Relaxed structures from a DFT study of MoH2(cyclo[CCHCHCHCH])Cp adsorbed on Mo(321)

They can include metastable forms and reference structures, such as a clean host or a free molecule. Learned potentials proposed many of the starting structures, and made any amorphous part.

A slab (C10H11Mo100), relaxed in rev-vdW-DF2 with the first 45 atoms held:
121
Lattice="13.6343 0 0 -5.9991 12.2436 0 0 0 25" pbc="T T F"
Mo 0 0 6
Mo 2.363 1.36 6
Mo 4.727 2.721 6
Mo 7.09 4.081 6
Mo 9.453 5.442 6
Mo -1.818 6.802 6
Mo 0.545 8.162 6
Mo 2.909 9.523 6
Mo 5.272 10.883 6
Mo 9.271 0.291 6.841
Mo 11.635 1.652 6.841
Mo 0.364 3.012 6.841
Mo 2.727 4.373 6.841
Mo 5.09 5.733 6.841
Mo 7.453 7.093 6.841
Mo -3.818 8.454 6.841
Mo -1.454 9.814 6.841
Mo 0.909 11.175 6.841
Mo 4.908 0.583 7.683
Mo 7.272 1.943 7.683
Mo 9.635 3.304 7.683
Mo -1.636 4.664 7.683
Mo 0.727 6.025 7.683
Mo 3.09 7.385 7.683
Mo 5.454 8.745 7.683
Mo 7.817 10.106 7.683
Mo -3.454 11.466 7.683
Mo 0.545 0.875 8.525
Mo 2.909 2.235 8.525
Mo 5.272 3.595 8.525
Mo 7.635 4.956 8.525
Mo 9.998 6.316 8.525
Mo -1.272 7.677 8.525
Mo 1.091 9.037 8.525
Mo 3.454 10.397 8.525
Mo 5.817 11.758 8.525
Mo 9.817 1.166 9.366
Mo 12.18 2.526 9.366
Mo 0.909 3.887 9.366
Mo 3.272 5.247 9.366
Mo 5.636 6.608 9.366
Mo 7.999 7.968 9.366
Mo -3.272 9.328 9.366
Mo -0.909 10.689 9.366
Mo 1.454 12.049 9.366
Mo 3.102 0.117 10.221
Mo 5.462 1.481 10.215
Mo 7.812 2.818 10.202
Mo 10.19 4.188 10.21
Mo -1.088 5.556 10.206
Mo 1.284 6.917 10.21
Mo 3.643 8.275 10.205
Mo 6.001 9.638 10.211
Mo -5.261 10.996 10.219
Mo 12.395 0.416 11.07
Mo 1.128 1.788 11.062
Mo 3.503 3.138 11.072
Mo 5.859 4.495 11.073
Mo 8.202 5.865 11.052
Mo -3.078 7.222 11.088
Mo -0.717 8.575 11.075
Mo 1.663 9.941 11.062
Mo 4.03 11.298 11.07
Mo 8.002 0.7 11.876
Mo 10.384 2.034 11.894
Mo -0.884 3.413 11.919
Mo 1.475 4.8 11.891
Mo 3.864 6.14 11.904
Mo 6.217 7.511 11.917
Mo 8.564 8.899 11.883
Mo -2.705 10.24 11.908
Mo -0.347 11.591 11.887
Mo 8.419 3.715 12.702
Mo 3.655 0.974 12.77
Mo 6.025 2.36 12.845
Mo 10.787 5.083 12.75
Mo -0.525 6.423 12.756
Mo 1.838 7.795 12.758
Mo 4.2 9.153 12.752
Mo 6.566 10.496 12.765
Mo -4.738 11.91 12.775
Mo 12.886 1.242 13.505
Mo 1.624 2.619 13.489
Mo 3.922 4.008 13.512
Mo -0.214 9.391 13.479
Mo 2.171 10.773 13.473
Mo 4.551 12.157 13.492
Mo 6.419 5.282 13.605
Mo 8.717 6.724 13.561
Mo -2.519 8.072 13.611
Mo 6.154 0.05 14.236
Mo -0.297 4.236 14.239
Mo 1.997 5.617 14.236
Mo 4.346 6.993 14.225
Mo -4.525 9.731 14.238
Mo -2.171 11.074 14.245
Mo 8.526 1.57 14.264
Mo 10.932 2.925 14.348
Mo 6.613 8.307 14.257
H 10.726 4.802 14.711
C 5.687 3.504 14.993
C 6.414 2.159 15.216
Mo 8.873 4.436 15.158
H 4.63 3.44 15.413
C 9.269 6.488 15.738
H 5.709 1.462 15.773
C 6.503 4.523 15.789
C -3.069 7.172 15.785
H -2.118 6.643 15.89
C 8.305 7.559 15.939
H 10.186 3.315 16.04
C 7.632 2.521 16.063
H 5.978 5.392 16.208
C -3.242 8.554 16.15
H 7.262 7.356 16.264
C 8.979 8.808 16.299
H -2.453 9.172 16.584
H 8.098 1.733 16.682
C 7.459 3.846 16.657
H 8.557 9.573 16.956
H 7.593 4.08 17.714

A slab (C10H11Mo100), relaxed in rev-vdW-DF2 with the first 45 atoms held:
121
Lattice="13.6343 0 0 -5.9991 12.2436 0 0 0 25" pbc="T T F"
Mo 0 0 6
Mo 2.363 1.36 6
Mo 4.727 2.721 6
Mo 7.09 4.081 6
Mo 9.453 5.442 6
Mo -1.818 6.802 6
Mo 0.545 8.162 6
Mo 2.909 9.523 6
Mo 5.272 10.883 6
Mo 9.271 0.291 6.841
Mo 11.635 1.652 6.841
Mo 0.364 3.012 6.841
Mo 2.727 4.373 6.841
Mo 5.09 5.733 6.841
Mo 7.453 7.093 6.841
Mo -3.818 8.454 6.841
Mo -1.454 9.814 6.841
Mo 0.909 11.175 6.841
Mo 4.908 0.583 7.683
Mo 7.272 1.943 7.683
Mo 9.635 3.304 7.683
Mo -1.636 4.664 7.683
Mo 0.727 6.025 7.683
Mo 3.09 7.385 7.683
Mo 5.454 8.745 7.683
Mo 7.817 10.106 7.683
Mo -3.454 11.466 7.683
Mo 0.545 0.875 8.525
Mo 2.909 2.235 8.525
Mo 5.272 3.595 8.525
Mo 7.635 4.956 8.525
Mo 9.998 6.316 8.525
Mo -1.272 7.677 8.525
Mo 1.091 9.037 8.525
Mo 3.454 10.397 8.525
Mo 5.817 11.758 8.525
Mo 9.817 1.166 9.366
Mo 12.18 2.526 9.366
Mo 0.909 3.887 9.366
Mo 3.272 5.247 9.366
Mo 5.636 6.608 9.366
Mo 7.999 7.968 9.366
Mo -3.272 9.328 9.366
Mo -0.909 10.689 9.366
Mo 1.454 12.049 9.366
Mo 3.1 0.115 10.213
Mo 5.463 1.473 10.222
Mo 7.828 2.831 10.218
Mo 10.182 4.195 10.215
Mo -1.081 5.554 10.218
Mo 1.28 6.922 10.218
Mo 3.643 8.283 10.218
Mo 6.002 9.632 10.198
Mo -5.268 10.996 10.218
Mo 12.385 0.417 11.069
Mo 1.101 1.779 11.079
Mo 3.49 3.144 11.06
Mo 5.849 4.501 11.075
Mo 8.207 5.851 11.067
Mo -3.059 7.212 11.072
Mo -0.693 8.591 11.064
Mo 1.659 9.955 11.066
Mo 4.038 11.309 11.077
Mo 8.03 0.708 11.914
Mo 10.4 2.055 11.929
Mo -0.897 3.451 11.898
Mo 1.486 4.791 11.914
Mo 3.843 6.148 11.902
Mo 6.192 7.511 11.9
Mo 8.541 8.83 11.867
Mo -2.726 10.206 11.868
Mo -0.372 11.581 11.945
Mo 4.177 9.147 12.741
Mo 6.549 10.479 12.73
Mo -4.685 11.854 12.731
Mo 3.631 0.996 12.751
Mo 6.016 2.338 12.786
Mo 8.371 3.71 12.774
Mo 10.728 5.059 12.77
Mo -0.545 6.429 12.767
Mo 1.813 7.786 12.765
Mo 1.621 2.639 13.461
Mo 3.983 3.968 13.483
Mo 6.333 5.349 13.495
Mo 8.693 6.72 13.502
Mo -2.492 8.069 13.451
Mo -0.187 9.406 13.486
Mo 2.162 10.774 13.468
Mo 12.912 1.246 13.591
Mo 4.563 12.109 13.563
Mo 6.2 0.182 14.239
Mo 8.565 1.534 14.233
Mo 10.906 2.898 14.242
Mo -0.381 4.255 14.217
Mo 2.003 5.611 14.231
Mo 4.357 6.966 14.202
Mo 6.692 8.434 14.318
Mo -4.502 9.659 14.266
Mo -2.252 11.066 14.421
H 8.413 7.97 15.098
H 0.162 0.834 15.197
Mo 7.326 11.302 15.326
H 2.447 1.305 15.682
H 4.21 11.114 15.776
C 2.766 0.288 15.911
C -4.114 11.367 15.888
H 5.509 8.776 16.103
C 5.953 9.783 16.348
C 5.197 11.016 16.253
C -3.266 10.298 16.418
C -1.942 12.19 16.435
H 4.848 0.656 16.692
H -3.589 9.278 16.653
C -1.952 10.788 16.721
C 5.858 11.996 17.047
H 11.553 0.792 17.142
C 7.051 10.032 17.242
H -1.144 10.21 17.162
H 7.782 9.293 17.558
C 7 11.4 17.647
H 7.719 11.902 18.29
